Computed properties of Fr3At2IBr3Cl3 (Cm)

This crystal was built from FrIBrCl (R3m; itself a constructed crystal) by replacing 66.7% of the I by At in an ordered pattern.

We optimised the atoms and lattice with plane-wave r2SCAN in our DFT code, keeping the symmetry. We then ran the hybrid HSE06 (VASP) on the result. For comparison we relaxed it with PBEsol (our DFT code).

Computing times, on virtual CPUs of a shared AMD EPYC server
Method | k-points | One run
r2SCAN (our DFT code) | 4×3×4 | 2.8 min on 2 CPUs
PBEsol (our DFT code) | 4×3×4 | 2.5 min on 2 CPUs
TASK (VASP) | 4×3×4 | not given
HSE06 (VASP) | 2×2×2 | not given
HSEsol (our DFT code) | 2×2×2 | 1.8 min on 2 CPUs
One run is the wall time to compute the 12-atom cell from scratch, at fixed geometry with those k-points, plus any analysis of its bands, orbitals and charges, which differs between methods.

Spin-orbit coupling is left out of the properties listed below, though the crystal holds I. The formation energy's elemental references include the Br2 molecule and the I2 molecule. Spin-orbit coupling splits the 6p bands of At by 2 eV or more, so the gaps, masses and densities of states of a method without it are rough.

Band gap (eV): r2SCAN gives 2.22, HSE06 gives 2.94, PBEsol gives 1.81
Formation energy (eV/atom): r2SCAN gives −1.349, PBEsol gives −1.190
Volume per atom (Å³): r2SCAN gives 40.79, PBEsol gives 38.31
Bulk modulus (GPa): PBEsol gives 11

In r2SCAN the gap is nearly direct in this ordered cell; the valence edge is mainly At p and Br p.

At 0 K, r2SCAN finds no imaginary vibration at the zone centre, though PBEsol finds a vibration that is very soft or unstable.

The crystal is monoclinic (Cm). Its primitive cell in fractional coordinates:
a, b, c = 6.607, 8.766, 9.437 Å; α, β, γ = 74.07°, 110.49°, 90°
Cl 0.8104 0.9055 0.6208
Cl 0.1437 0.5715 0.2874
Cl 0.4742 0.2371 0.9484
Br 0.5314 0.7663 0.0628
Br 0.8647 0.4321 0.7293
Br 0.2021 0.1007 0.4043
At 0.6736 0.8386 0.3473
At 0.0074 0.5021 0.0149
I 0.3411 0.1704 0.6822
Fr 0.0005 0.0016 0.0009
Fr 0.3349 0.6664 0.6698
Fr 0.6689 0.3341 0.3379